Relaxed point defects in BiInTe3 (P21/m)

Each is one defect in a periodic cell, named by the atoms that it adds and removes. Nearby atoms may have rearranged, and its site needn't be the most stable one. Unless it was free, the lattice is the bulk crystal's, which may come from another functional.

Ti in place of one Bi atom (Bi9In10Te30Ti, charge +1), relaxed in HSE06:
50
Lattice="-8.1333 8.5592 -0.211 -0.2122 4.2796 11.2129 8.1333 12.8389 0.211" pbc="T T T"
Te -2.494 5.457 0.07
Te -2.391 9.592 0.238
Te -2.245 13.821 0.318
Te 5.998 9.61 0.434
Te 5.919 13.962 0.367
In -3.99 7.512 1.305
In -3.853 11.73 1.35
In -3.657 16.055 1.326
In 4.347 16.063 1.433
In 4.516 11.781 1.498
Te -0.099 7.416 3.738
Te -0.106 11.79 3.698
Te -0.107 16.115 3.7
Te 0.135 20.62 3.84
Te 0.199 2.916 3.881
Te -4.336 7.746 4.029
Te -4.174 16.023 3.992
Te -4.312 11.554 4.056
Te 3.996 16.17 4.123
Te 3.97 11.764 4.162
Ti -6.329 9.615 4.863
Bi 1.669 13.959 4.919
Bi 1.66 9.615 4.974
Bi 1.686 18.243 4.985
Bi 1.742 5.3 5.056
Bi -1.741 7.448 6.248
Bi -1.752 11.754 6.228
Bi -1.759 20.336 6.228
Bi -1.741 16.059 6.258
Bi 6.43 15.961 6.473
Te -4.307 9.568 6.928
Te -4.088 13.891 7.086
Te 4.064 9.649 7.245
Te 4.078 13.879 7.226
Te 4.088 18.05 7.192
Te 0.243 22.428 7.34
Te -0.072 9.62 7.541
Te 0.003 13.883 7.473
Te -0.013 18.192 7.531
Te -0.055 5.334 7.561
In -5.049 9.675 9.578
In -4.869 13.937 9.682
In 3.421 18.185 9.824
In 3.465 9.651 9.9
In 3.504 13.918 9.882
Te -6.465 11.835 10.736
Te 1.821 20.253 10.929
Te 1.84 7.578 10.958
Te 1.989 11.806 10.992
Te 1.994 16.039 10.986

Ti in place of one Bi atom (Bi9In10Te30Ti, atomic moments summing to 0.9 μB), relaxed in HSE06:
50
Lattice="-8.1333 8.5592 -0.211 -0.2122 4.2796 11.2129 8.1333 12.8389 0.211" pbc="T T T"
Te -2.47 5.444 0.058
Te -2.371 9.6 0.228
Te -2.239 13.835 0.277
Te 5.998 9.623 0.413
Te 5.912 13.96 0.368
In -3.944 7.502 1.301
In -3.637 16.064 1.32
In -3.816 11.744 1.358
In 4.36 16.069 1.448
In 4.514 11.781 1.509
Te -0.105 7.442 3.736
Te -0.104 11.784 3.724
Te -0.105 16.099 3.706
Te 0.092 20.577 3.818
Te 0.154 2.964 3.85
Te -4.302 7.684 4.001
Te -4.286 11.616 4.044
Te -4.176 16.033 3.976
Te 3.989 16.162 4.129
Te 3.974 11.769 4.166
Ti -6.289 9.614 4.873
Bi 1.673 13.956 4.942
Bi 1.691 5.291 5.021
Bi 1.665 9.612 4.997
Bi 1.684 18.26 4.971
Bi -1.777 7.441 6.243
Bi -1.781 11.749 6.238
Bi -1.694 20.348 6.224
Bi -1.756 16.055 6.257
Bi 6.469 15.955 6.458
Te -4.279 9.566 6.954
Te -4.104 13.879 7.082
Te 4.038 9.618 7.247
Te 4.067 13.869 7.213
Te 4.063 18.061 7.201
Te 0.186 22.426 7.391
Te -0.094 9.605 7.545
Te -0.016 13.886 7.486
Te -0.024 18.176 7.54
Te -0.061 5.337 7.56
In -5.039 9.671 9.578
In -4.858 13.942 9.679
In 3.411 18.2 9.824
In 3.438 9.643 9.889
In 3.5 13.927 9.859
Te -6.437 11.834 10.75
Te 1.849 7.567 10.989
Te 1.995 11.815 10.995
Te 1.996 16.042 10.986
Te 1.824 20.266 10.953

Ti in place of one Bi atom (Bi9In10Te30Ti, charge -1, atomic moments summing to 1.6 μB), loosely relaxed in HSE06:
50
Lattice="-8.1333 8.5592 -0.211 -0.2122 4.2796 11.2129 8.1333 12.8389 0.211" pbc="T T T"
Te -2.374 5.412 0.04
Te -2.283 9.609 0.21
Te -2.23 13.862 0.209
Te 5.99 9.623 0.375
Te 5.936 13.94 0.371
In -3.806 7.482 1.306
In -3.637 16.065 1.297
In -3.732 11.753 1.359
In 4.527 11.767 1.513
In 4.427 16.074 1.467
Te -0.122 7.46 3.704
Te -0.109 11.794 3.706
Te -0.111 16.106 3.679
Te 0.084 3.008 3.813
Te 0.05 20.536 3.807
Te -4.19 16.041 3.943
Te -4.283 7.643 3.966
Te -4.261 11.675 4.013
Te 3.997 16.166 4.128
Te 3.973 11.79 4.158
Ti -6.268 9.633 4.901
Bi 1.67 13.968 4.927
Bi 1.661 18.279 4.942
Bi 1.622 5.286 4.974
Bi 1.651 9.616 4.976
Bi -1.839 7.436 6.21
Bi -1.822 11.75 6.208
Bi -1.783 16.05 6.224
Bi -1.671 20.343 6.218
Bi 6.487 15.963 6.45
Te -4.227 9.558 6.969
Te -4.121 13.87 7.063
Te 3.993 9.584 7.229
Te 4.033 13.868 7.187
Te 4.032 18.085 7.21
Te -0.066 5.349 7.541
Te -0.114 9.594 7.497
Te -0.034 13.899 7.457
Te -0.047 18.153 7.523
Te 0.074 22.421 7.466
In -4.969 9.662 9.581
In -4.783 13.937 9.679
In 3.48 13.931 9.83
In 3.424 18.208 9.832
In 3.404 9.627 9.864
Te -6.334 11.828 10.776
Te 1.894 7.529 11.021
Te 1.984 11.81 10.98
Te 2.001 16.05 10.99
Te 1.872 20.287 10.983

W in place of one In atom (Bi10In9Te30W, charge +3), loosely relaxed in r2SCAN+rVV10:
50
Lattice="-8.1333 8.5592 -0.211 -0.2122 4.2796 11.2129 8.1333 12.8389 0.211" pbc="T T T"
Te -2.113 5.412 0.154
Te -2.073 9.648 0.192
Te -2.157 13.899 0.199
Te 5.983 9.619 0.35
Te 6.046 13.888 0.363
In -3.648 16.058 1.298
In -3.579 7.622 1.424
In -3.597 11.772 1.384
In 4.506 11.741 1.496
In 4.632 15.979 1.58
Te -0.224 3.238 3.547
Te -0.304 20.252 3.531
Te -0.1 7.458 3.55
Te -0.107 11.772 3.557
Te -0.236 16.007 3.635
Te -4.25 7.482 4.032
Te -4.203 11.633 4.031
Te -4.194 16.041 3.969
Te 3.911 11.782 4.152
Te 3.89 16.168 4.16
Bi -6.716 9.581 4.508
Bi 1.658 5.304 4.865
Bi 1.67 9.608 4.9
Bi 1.629 13.919 4.891
Bi 1.443 18.189 4.911
Bi -1.654 7.429 6.14
Bi -1.646 11.778 6.145
Bi -1.932 20.31 6.229
Bi -1.835 15.99 6.261
Bi 6.312 16.08 6.411
Te -4.177 13.614 7.029
Te 3.92 18.428 7.194
Te 3.913 9.546 7.287
Te 3.984 13.984 7.251
Te -0.042 22.473 7.415
Te -0.01 5.362 7.5
Te 0.004 13.853 7.514
Te -0.133 18.156 7.542
Te -0.087 9.596 7.575
Te -4.285 9.657 7.791
In -4.566 14.091 9.647
In 3.533 18.09 9.828
In 3.384 13.917 9.904
In 3.385 9.652 9.959
W -4.657 9.667 10.2
Te -6.098 11.76 10.772
Te -6.189 16.015 10.899
Te 1.92 16.118 11.024
Te 2.046 20.412 10.994
Te 1.889 11.802 11.055

W in place of one In atom (Bi10In9Te30W, charge +1, atomic moments summing to 1.7 μB), loosely relaxed in r2SCAN+rVV10:
50
Lattice="-8.1333 8.5592 -0.211 -0.2122 4.2796 11.2129 8.1333 12.8389 0.211" pbc="T T T"
Te -2.165 5.396 0.087
Te -1.998 9.697 0.212
Te -2.151 13.94 0.159
Te 5.938 9.653 0.31
Te 5.947 13.916 0.301
In -3.569 11.791 1.35
In -3.662 16.075 1.259
In -3.464 7.594 1.434
In 4.477 16.045 1.414
In 4.455 11.776 1.461
Te -0.132 3.177 3.63
Te -0.159 11.77 3.649
Te -0.195 16.067 3.609
Te -0.159 20.357 3.604
Te -0.183 7.445 3.722
Te -4.217 16.045 3.918
Te -4.165 11.709 4.005
Te -4.168 7.527 4.065
Te 3.927 11.799 4.123
Te 3.925 16.128 4.062
Bi -6.571 9.609 4.73
Bi 1.621 13.943 4.889
Bi 1.574 18.195 4.913
Bi 1.647 5.298 4.954
Bi 1.64 9.622 4.958
Bi -1.841 16.038 6.23
Bi -1.854 20.311 6.234
Bi -1.741 7.435 6.335
Bi -1.736 11.771 6.264
Bi 6.291 16.021 6.441
Te -4.124 13.843 7.05
Te 3.953 13.887 7.214
Te 3.964 18.156 7.213
Te 3.97 9.588 7.256
Te -4.221 9.668 7.459
Te -0.031 13.908 7.52
Te -0.075 18.177 7.537
Te -0.031 5.28 7.573
Te -0.002 9.624 7.594
Te -0.118 22.452 7.56
In -4.564 13.921 9.728
In 3.355 18.148 9.846
W -4.676 9.592 9.942
In 3.386 9.609 9.915
In 3.329 13.925 9.864
Te -6.021 11.705 10.864
Te -6.154 15.985 10.874
Te 1.878 20.412 10.882
Te 1.88 11.762 11.01
Te 1.84 16.062 11.024

W in place of one In atom (Bi10In9Te30W, charge -1, atomic moments summing to 1.7 μB), loosely relaxed in r2SCAN+rVV10:
50
Lattice="-8.1333 8.5592 -0.211 -0.2122 4.2796 11.2129 8.1333 12.8389 0.211" pbc="T T T"
Te -2.342 9.554 0.041
Te -2.066 13.918 0.16
Te 5.73 14.102 0.318
Te 6.081 9.768 0.437
In -4.094 7.469 1.132
In -3.631 11.755 1.187
In -3.475 16.11 1.3
In 4.066 16.186 1.359
In 4.509 11.892 1.537
Te 0.015 11.749 3.662
Te -0.017 15.997 3.74
Te -0.07 7.488 3.773
Te -0.082 3.184 3.867
Te -4.014 7.368 3.935
Te -4.057 11.814 3.877
Te -4.067 16.053 3.948
Te -0.043 20.214 3.862
Te 4.067 16.017 4.104
Te 4.116 11.766 4.228
Bi -6.17 9.569 4.698
Bi 1.751 5.323 5.033
Bi 1.77 9.623 4.988
Bi 1.822 13.885 4.987
Bi 1.877 18.112 5.065
Bi -1.654 11.737 6.241
Bi -1.718 7.497 6.333
Bi -1.683 15.955 6.302
Bi -1.575 20.178 6.45
Bi 6.507 16.085 6.683
Te -4.054 13.825 7.035
Te -4.184 9.646 7.102
Te 4.123 9.558 7.281
Te 4.178 13.854 7.326
Te 4.117 18.146 7.348
Te 0.047 9.66 7.609
Te 0.046 13.817 7.61
Te 0.056 5.448 7.672
Te 0.093 18.007 7.71
Te 0.266 22.415 7.701
W -5.742 9.625 9.264
In -4.975 13.895 9.613
In 3.484 9.694 9.917
In 3.031 18.285 9.884
In 3.511 14.028 9.952
Te -3.333 9.653 10.631
Te -6.66 11.757 10.573
Te 1.875 7.615 10.999
Te 1.418 20.439 10.966
Te 2.052 11.847 11.063
Te 1.866 15.995 11.164

W in place of one In atom (Bi10In9Te30W, charge -3), loosely relaxed in r2SCAN+rVV10:
50
Lattice="-8.1333 8.5592 -0.211 -0.2122 4.2796 11.2129 8.1333 12.8389 0.211" pbc="T T T"
Te -2.056 13.929 0.114
Te 6.004 9.878 0.45
Te 5.438 14.244 0.387
In -4.399 7.533 1.04
In -3.575 11.711 1.126
In -3.416 16.133 1.268
In 4.366 11.977 1.523
In 3.582 16.276 1.47
Te 0.04 3.267 3.726
Te 0.045 7.522 3.78
Te 0.124 11.742 3.751
Te -3.87 11.866 3.828
Te 0.209 15.93 3.782
Te 0.126 20.092 3.795
Te -3.849 7.311 3.852
Te -3.947 16.119 3.927
Te 4.192 11.723 4.242
Te 4.227 15.902 4.257
Bi -6.025 9.581 4.494
Bi 1.903 5.33 4.984
Bi 1.841 9.616 5.094
Bi 2.016 13.83 5.144
Bi 2.173 18.092 5.171
Bi -1.576 15.866 6.238
Bi -1.716 7.438 6.275
Bi -1.569 11.715 6.294
Bi -1.391 20.093 6.342
Bi 6.514 16.102 6.458
Te -4.243 9.71 7.046
Te -3.931 13.836 7.002
Te -3.968 17.999 7.14
Te 0.351 22.403 7.398
Te 4.299 13.777 7.457
Te 4.252 18.129 7.517
Te 0.177 5.428 7.573
Te 0.053 9.587 7.677
Te 0.099 13.79 7.703
Te 0.219 17.967 7.731
W -5.871 9.625 9.178
In -5.21 13.974 9.468
In 3.417 9.683 9.938
In 2.685 18.396 9.863
In 3.403 14.06 9.994
Te -6.887 11.727 10.299
Te -3.625 9.644 10.648
Te 1.038 20.669 10.8
Te 2.039 11.834 11.14
Te -2.682 13.766 11.115
Te 1.825 7.678 11.151
Te 1.715 15.957 11.218

W in place of one In atom (Bi10In9Te30W, charge -2, atomic moments summing to 2.5 μB), loosely relaxed in r2SCAN+rVV10:
50
Lattice="-8.1333 8.5592 -0.211 -0.2122 4.2796 11.2129 8.1333 12.8389 0.211" pbc="T T T"
Te -2.425 9.572 -0.017
Te -2.167 13.915 0.102
Te 1.569 16.473 0.11
Te 5.644 14.097 0.199
Te 5.954 9.806 0.361
In -4.039 7.487 1.044
In -3.689 11.762 1.199
In -3.536 16.137 1.237
In 4.1 16.149 1.31
In 4.4 11.965 1.47
Te 0.059 7.442 3.636
Te 0.034 3.202 3.724
Te 0.02 11.719 3.71
Te -4.075 7.445 3.787
Te 0.057 15.999 3.776
Te -4.018 11.745 3.903
Te -3.984 16.021 3.921
Te -0.022 20.201 3.932
Te 4.113 15.974 4.073
Te 4.166 11.766 4.198
Bi -6.234 9.582 4.834
Bi 1.851 5.302 4.975
Bi 1.837 9.596 4.974
Bi 1.905 13.838 5.028
Bi 2.007 18.096 5.071
Bi -1.687 7.28 6.126
Bi -1.576 11.646 6.288
Bi -1.653 15.868 6.251
Bi 6.422 16.222 6.41
Bi -1.453 20.185 6.543
Te -4.08 9.521 7.119
Te -4.043 13.776 7.067
Te 4.162 9.536 7.271
Te 4.188 13.895 7.317
Te 4.236 18.174 7.363
Te 0.116 9.538 7.549
Te 0.137 5.375 7.584
Te 0.08 13.775 7.626
Te 0.181 17.94 7.697
Te 0.306 22.449 7.812
W -5.571 9.608 9.302
In -5.158 13.935 9.546
In 2.571 18.507 9.732
In 3.34 9.719 9.854
In 3.345 14.113 9.896
Te -6.628 11.763 10.671
Te -3.128 9.677 10.766
Te 1.961 11.887 11.044
Te 1.798 7.634 11.055
Te 1.731 16.028 11.207

W in place of one In atom (Bi10In9Te30W, atomic moments summing to 2.5 μB), loosely relaxed in r2SCAN+rVV10:
50
Lattice="-8.1333 8.5592 -0.211 -0.2122 4.2796 11.2129 8.1333 12.8389 0.211" pbc="T T T"
Te -2.355 9.501 0.109
Te -2.074 13.85 0.178
Te 5.805 14.051 0.331
Te 6.069 9.703 0.413
In -4.071 7.444 1.138
In -3.671 11.727 1.232
In -3.494 16.057 1.289
In 4.11 16.115 1.373
In 4.507 11.837 1.505
Te -0.04 11.769 3.619
Te -0.095 7.484 3.71
Te -0.07 16.023 3.671
Te -4.146 7.459 3.878
Te -4.154 11.796 3.909
Te -4.104 16.064 3.937
Te -0.145 20.281 3.864
Te -0.173 3.214 3.96
Te 4.024 16.082 4.107
Te 4.059 11.787 4.192
Bi -6.324 9.595 4.796
Bi 1.734 9.643 4.924
Bi 1.783 13.918 4.923
Bi 1.729 5.364 5.041
Bi 1.757 18.143 4.995
Bi -1.675 11.762 6.204
Bi -1.689 7.529 6.293
Bi -1.699 15.976 6.269
Bi -1.668 20.207 6.48
Bi 6.484 16.106 6.803
Te -4.062 13.845 7.031
Te -4.199 9.623 7.094
Te 4.097 9.572 7.245
Te 4.138 13.882 7.279
Te 4.09 18.172 7.259
Te 0.023 9.676 7.573
Te 0.042 13.827 7.553
Te 0.049 5.529 7.707
Te 0.064 18.028 7.677
Te 0.193 22.426 7.837
W -5.647 9.64 9.313
In -4.932 13.895 9.614
In 3.505 9.662 9.902
In 3.505 13.973 9.918
In 3.199 18.255 9.854
Te -6.634 11.81 10.645
Te -3.227 9.647 10.749
Te 1.517 20.349 10.918
Te 1.882 7.586 10.982
Te 2.044 11.81 11.038
Te 1.901 16.02 11.063

W in place of one In atom (Bi10In9Te30W, charge +2, atomic moments summing to 1 μB), loosely relaxed in r2SCAN+rVV10:
50
Lattice="-8.1333 8.5592 -0.211 -0.2122 4.2796 11.2129 8.1333 12.8389 0.211" pbc="T T T"
Te -2.264 9.505 0.201
Te -2.063 13.868 0.213
Te -2.034 18.248 0.247
Te 5.897 14.052 0.421
In -4.147 7.559 1.162
In -3.626 11.745 1.282
In -3.502 16.063 1.316
In 4.066 16.051 1.368
In 4.56 11.816 1.565
Te 0.004 11.787 3.486
Te -0.06 7.434 3.562
Te -0.115 16.053 3.643
Te -4.273 7.526 3.888
Te -4.222 11.702 3.937
Te -0.187 20.345 3.901
Te -0.186 3.113 3.961
Te -4.123 16.069 3.966
Te 3.982 16.119 4.087
Te 4.038 11.766 4.25
Bi -6.532 9.569 4.942
Bi 1.72 9.623 4.86
Bi 1.761 13.942 4.869
Bi 1.739 5.347 4.972
Bi 1.678 18.147 4.998
Bi -1.63 7.471 6.122
Bi -1.602 11.821 6.054
Bi -1.702 15.973 6.271
Bi -1.828 20.166 6.517
Bi 6.461 16.11 6.839
Te -4.035 13.761 6.983
Te 4.109 18.22 7.206
Te 4.03 9.513 7.279
Te -4.26 9.595 7.262
Te 4.115 13.924 7.295
Te -0.087 9.661 7.517
Te 0.084 13.814 7.497
Te 0.073 5.573 7.641
Te 0.03 18.024 7.681
Te 0.08 22.414 8.011
W -5.646 9.655 9.34
In -4.679 14.046 9.597
In 3.448 18.121 9.844
In 3.507 9.692 9.954
In 3.544 13.961 9.958
Te -6.554 11.964 10.455
Te 1.608 20.214 10.722
Te -6.196 16.116 10.788
Te -3.298 9.685 10.895
Te 2.037 11.833 11.065
Te 1.975 16.058 11.081

W in place of one In atom (Bi10In9Te30W, charge +3), relaxed in HSE06:
50
Lattice="-8.1333 8.5592 -0.211 -0.2122 4.2796 11.2129 8.1333 12.8389 0.211" pbc="T T T"
Te -2.136 5.41 0.156
Te -2.122 9.651 0.209
Te -2.195 13.905 0.214
Te 5.948 9.621 0.38
Te 5.997 13.893 0.384
In -3.666 16.057 1.313
In -3.591 7.625 1.444
In -3.623 11.784 1.393
In 4.488 11.738 1.517
In 4.61 15.977 1.605
Te -0.216 3.253 3.591
Te -0.065 7.469 3.593
Te -0.078 11.783 3.599
Te -0.304 20.26 3.574
Te -0.221 16.019 3.675
Te -4.249 7.483 4.042
Te -4.213 11.674 4.036
Te -4.207 16.072 3.976
Te 3.903 11.795 4.166
Te 3.892 16.179 4.181
Bi -6.73 9.588 4.504
Bi 1.672 5.313 4.885
Bi 1.686 9.621 4.929
Bi 1.631 13.932 4.912
Bi 1.446 18.197 4.924
Bi -1.642 7.422 6.122
Bi -1.641 11.771 6.132
Bi -1.836 15.976 6.239
Bi -1.939 20.297 6.215
Bi 6.305 16.073 6.396
Te -4.18 13.593 7.012
Te 3.993 13.956 7.236
Te 3.924 18.407 7.171
Te 3.936 9.537 7.267
Te -0.066 22.466 7.358
Te -0.026 5.345 7.453
Te -0.099 9.585 7.528
Te -0.015 13.842 7.477
Te -0.157 18.14 7.493
Te -4.256 9.655 7.848
In -4.552 14.094 9.617
In 3.549 18.079 9.8
In 3.403 9.655 9.93
In 3.409 13.916 9.887
W -4.674 9.659 10.22
Te -6.063 11.753 10.76
Te -6.151 16.018 10.861
Te 1.929 11.801 11.027
Te 1.962 16.114 11.002
Te 2.079 20.404 10.992

W in place of one In atom (Bi10In9Te30W, charge +2, atomic moments summing to 0.9 μB), relaxed in HSE06:
50
Lattice="-8.1333 8.5592 -0.211 -0.2122 4.2796 11.2129 8.1333 12.8389 0.211" pbc="T T T"
Te -2.055 5.398 0.246
Te -2.131 9.636 0.181
Te -2.19 13.896 0.202
Te 5.986 13.908 0.345
Te 5.951 9.629 0.369
In -3.655 16.055 1.29
In -3.604 7.607 1.407
In -3.625 11.762 1.356
In 4.494 11.767 1.482
In 4.557 15.985 1.533
Te -0.185 3.232 3.597
Te -0.083 7.464 3.632
Te -0.115 11.777 3.64
Te -0.248 20.268 3.579
Te -0.201 16.027 3.682
Te -4.216 7.478 4.028
Te -4.193 11.687 4.011
Te -4.194 16.052 3.953
Te 3.916 11.803 4.133
Te 3.898 16.142 4.137
Bi -6.702 9.591 4.56
Bi 1.68 5.301 4.909
Bi 1.682 9.62 4.94
Bi 1.625 13.924 4.924
Bi 1.504 18.192 4.938
Bi -1.664 7.435 6.162
Bi -1.682 11.752 6.18
Bi -1.837 15.99 6.241
Bi -1.913 20.298 6.189
Bi 6.282 16.06 6.385
Te -4.174 13.686 7.031
Te 3.987 13.936 7.234
Te 3.948 18.325 7.184
Te 3.954 9.557 7.259
Te -0.106 22.456 7.381
Te -0.046 5.327 7.455
Te -0.036 9.587 7.505
Te -0.036 13.84 7.491
Te -0.14 18.161 7.494
Te -4.272 9.709 7.726
In -4.666 13.942 9.675
In 3.449 18.2 9.832
In 3.404 9.637 9.922
In 3.403 13.933 9.887
W -4.526 9.661 10.145
Te -6.099 11.669 10.787
Te -6.164 16.021 10.847
Te 1.934 11.796 11.012
Te 1.949 16.116 10.994
Te 2.033 20.486 10.962

W in place of one In atom (Bi10In9Te30W, charge +1, atomic moments summing to 1.7 μB), loosely relaxed in HSE06:
50
Lattice="-8.1333 8.5592 -0.211 -0.2122 4.2796 11.2129 8.1333 12.8389 0.211" pbc="T T T"
Te -2.223 5.403 0.104
Te -2.049 9.686 0.237
Te -2.185 13.928 0.185
Te 5.901 9.648 0.341
Te 5.911 13.913 0.326
In -3.68 16.067 1.27
In -3.506 7.594 1.439
In -3.594 11.788 1.363
In 4.462 16.038 1.444
In 4.438 11.774 1.478
Te -0.163 16.079 3.646
Te -0.103 3.181 3.687
Te -0.144 11.783 3.689
Te -0.138 20.369 3.653
Te -0.159 7.453 3.764
Te -4.226 16.06 3.927
Te -4.175 11.739 4.014
Te -4.168 7.532 4.069
Te 3.917 11.818 4.136
Te 3.918 16.139 4.088
Bi -6.571 9.614 4.755
Bi 1.621 13.95 4.911
Bi 1.574 18.203 4.933
Bi 1.651 5.311 4.979
Bi 1.642 9.634 4.979
Bi -1.732 11.762 6.245
Bi -1.836 16.029 6.206
Bi -1.852 20.309 6.213
Bi -1.739 7.439 6.312
Bi 6.286 16.008 6.425
Te -4.115 13.83 7.044
Te 3.98 9.577 7.249
Te 3.958 13.871 7.203
Te 3.969 18.146 7.193
Te -0.068 5.274 7.525
Te -4.203 9.649 7.453
Te -0.046 13.894 7.48
Te -0.096 18.173 7.493
Te -0.139 22.444 7.519
Te -0.016 9.613 7.55
In -4.558 13.911 9.714
In 3.355 13.923 9.85
In 3.38 18.165 9.825
W -4.674 9.585 9.895
In 3.405 9.614 9.905
Te -5.987 11.686 10.833
Te -6.116 15.99 10.843
Te 1.937 20.422 10.882
Te 1.915 11.768 10.983
Te 1.888 16.07 10.989

W in place of one In atom (Bi10In9Te30W, atomic moments summing to 2.6 μB), relaxed in HSE06:
50
Lattice="-8.1333 8.5592 -0.211 -0.2122 4.2796 11.2129 8.1333 12.8389 0.211" pbc="T T T"
Te -2.396 9.508 0.131
Te -2.128 13.855 0.202
Te 6.018 9.699 0.433
Te 5.759 14.056 0.362
In -4.081 7.436 1.134
In -3.704 11.728 1.245
In -3.533 16.058 1.304
In 4.098 16.138 1.38
In 4.482 11.835 1.522
Te -0.064 7.508 3.739
Te -0.021 11.784 3.672
Te -0.056 16.025 3.715
Te -4.186 7.462 3.867
Te -4.181 11.817 3.919
Te -0.127 20.291 3.917
Te -0.146 3.221 4.002
Te -4.12 16.084 3.953
Te 4.008 16.102 4.115
Te 4.048 11.801 4.211
Bi -6.301 9.599 4.839
Bi 1.74 9.657 4.945
Bi 1.788 13.931 4.948
Bi 1.755 18.145 5.014
Bi 1.726 5.373 5.053
Bi -1.677 11.754 6.194
Bi -1.682 7.516 6.262
Bi -1.697 15.97 6.252
Bi -1.646 20.212 6.476
Bi 6.513 16.077 6.792
Te -4.086 13.822 7.028
Te -4.174 9.595 7.114
Te 4.112 9.569 7.222
Te 4.09 18.149 7.246
Te 4.137 13.866 7.257
Te -0.004 9.652 7.534
Te 0.011 13.817 7.515
Te 0.046 18.011 7.638
Te 0.04 5.519 7.671
Te 0.222 22.427 7.809
W -5.608 9.647 9.298
In -4.928 13.881 9.61
In 3.228 18.267 9.836
In 3.516 9.663 9.872
In 3.516 13.967 9.892
Te -6.603 11.803 10.644
Te -3.238 9.651 10.748
Te 1.913 7.586 10.944
Te 1.57 20.348 10.891
Te 2.068 11.803 11.005
Te 1.943 16.028 11.021

W in place of one In atom (Bi10In9Te30W, charge -1, atomic moments summing to 1.8 μB), relaxed in HSE06:
50
Lattice="-8.1333 8.5592 -0.211 -0.2122 4.2796 11.2129 8.1333 12.8389 0.211" pbc="T T T"
Te -2.38 9.547 0.078
Te -2.117 13.909 0.191
Te 5.685 14.1 0.343
Te 6.027 9.758 0.453
In -4.111 7.457 1.138
In -3.662 11.748 1.208
In -3.511 16.104 1.312
In 4.048 16.194 1.363
In 4.479 11.885 1.551
Te 0.032 11.765 3.712
Te -0.049 7.514 3.806
Te 0.005 16 3.775
Te -0.06 3.204 3.924
Te -4.06 7.384 3.931
Te -4.095 11.832 3.891
Te -0.035 20.224 3.913
Te -4.084 16.073 3.961
Te 4.05 16.049 4.111
Te 4.1 11.788 4.246
Bi -6.159 9.581 4.739
Bi 1.744 5.344 5.049
Bi 1.774 9.638 5.01
Bi 1.826 13.898 5.011
Bi 1.874 18.122 5.076
Bi -1.655 11.723 6.226
Bi -1.721 7.492 6.307
Bi -1.672 15.954 6.278
Bi -1.545 20.193 6.454
Bi 6.533 16.058 6.686
Te -4.07 13.812 7.03
Te -4.173 9.626 7.089
Te 4.14 9.555 7.26
Te 4.172 13.839 7.299
Te 4.117 18.128 7.334
Te 0.04 5.44 7.638
Te 0.022 9.645 7.573
Te 0.013 13.807 7.566
Te 0.088 17.997 7.667
Te 0.308 22.42 7.69
W -5.683 9.624 9.239
In -4.949 13.873 9.61
In 3.498 9.691 9.889
In 3.52 14.012 9.92
In 3.061 18.296 9.868
Te -6.611 11.74 10.549
Te -3.34 9.659 10.669
Te 1.471 20.439 10.932
Te 1.911 7.602 10.959
Te 2.073 11.838 11.034
Te 1.904 15.997 11.111

W in place of one In atom (Bi10In9Te30W, charge -3), relaxed in HSE06:
50
Lattice="-8.1333 8.5592 -0.211 -0.2122 4.2796 11.2129 8.1333 12.8389 0.211" pbc="T T T"
Te -2.484 9.569 -0.043
Te -2.21 13.936 0.114
Te 5.516 14.084 0.315
Te 5.913 9.785 0.434
In -4.201 7.435 0.997
In -3.71 11.747 1.162
In -3.585 16.115 1.274
In 3.823 16.175 1.378
In 4.33 11.906 1.515
Te 0.039 3.319 3.8
Te -3.948 7.382 3.819
Te 0.039 7.531 3.815
Te 0.098 11.757 3.797
Te 0.18 15.975 3.843
Te -3.96 11.913 3.864
Te -3.998 16.134 3.953
Te 0.091 20.137 3.953
Te 4.16 11.753 4.241
Te 4.17 15.905 4.193
Bi -6.051 9.618 4.568
Bi 1.877 5.367 5.029
Bi 1.862 9.641 5.087
Bi 2.016 13.849 5.122
Bi 2.154 18.1 5.13
Bi -1.693 7.416 6.258
Bi -1.551 11.721 6.298
Bi -1.548 15.901 6.269
Bi 6.532 16.129 6.483
Bi -1.322 20.136 6.502
Te -3.964 13.867 7.003
Te -4.23 9.734 7.061
Te -3.981 18.039 7.102
Te 4.253 13.807 7.39
Te 4.291 18.123 7.393
Te 0.384 22.429 7.501
Te 0.131 5.407 7.598
Te 0.037 9.589 7.626
Te 0.063 13.802 7.674
Te 0.256 17.939 7.729
W -5.79 9.6 9.169
In -5.126 13.945 9.48
In 2.737 18.364 9.788
In 3.338 9.688 9.873
In 3.365 14.04 9.932
Te -6.699 11.72 10.373
Te -3.513 9.577 10.575
Te 1.216 20.697 10.92
Te 1.791 7.617 11.04
Te 1.955 11.838 11.057
Te 1.724 15.92 11.2

W in place of one In atom (Bi10In9Te30W, charge -2, atomic moments summing to 2.6 μB), relaxed in HSE06:
50
Lattice="-8.1333 8.5592 -0.211 -0.2122 4.2796 11.2129 8.1333 12.8389 0.211" pbc="T T T"
Te -2.467 9.577 -0.005
Te -2.213 13.918 0.126
Te 1.561 16.477 0.094
Te 5.587 14.081 0.196
Te 5.91 9.805 0.387
In -4.038 7.455 1.039
In -3.721 11.765 1.213
In -3.571 16.14 1.25
In 4.094 16.146 1.32
In 4.366 11.963 1.48
Te 0.085 7.449 3.684
Te 0.051 11.73 3.749
Te 0.057 3.202 3.794
Te -4.085 7.439 3.779
Te 0.091 16.013 3.829
Te -4.02 11.771 3.917
Te -3.989 16.028 3.933
Te -0.003 20.226 4.026
Te 4.096 15.973 4.08
Te 4.155 11.781 4.202
Bi -6.216 9.587 4.863
Bi 1.847 5.311 4.999
Bi 1.84 9.599 4.984
Bi 1.916 13.835 5.048
Bi 2.025 18.1 5.088
Bi -1.679 7.251 6.123
Bi -1.566 11.646 6.272
Bi -1.646 15.889 6.254
Bi 6.408 16.231 6.406
Bi -1.429 20.189 6.595
Te -4.039 13.785 7.044
Te -4.07 9.504 7.116
Te 4.169 9.552 7.248
Te 4.186 13.894 7.312
Te 4.242 18.154 7.344
Te 0.109 9.525 7.504
Te 0.12 5.358 7.562
Te 0.063 13.772 7.587
Te 0.186 17.931 7.688
Te 0.324 22.44 7.784
W -5.591 9.594 9.282
In -5.115 13.927 9.535
In 2.584 18.532 9.714
In 3.369 9.715 9.831
In 3.36 14.119 9.889
Te -6.611 11.764 10.62
Te -3.179 9.649 10.713
Te 1.829 7.633 10.99
Te 1.993 11.882 11.001
Te 1.75 16.03 11.164
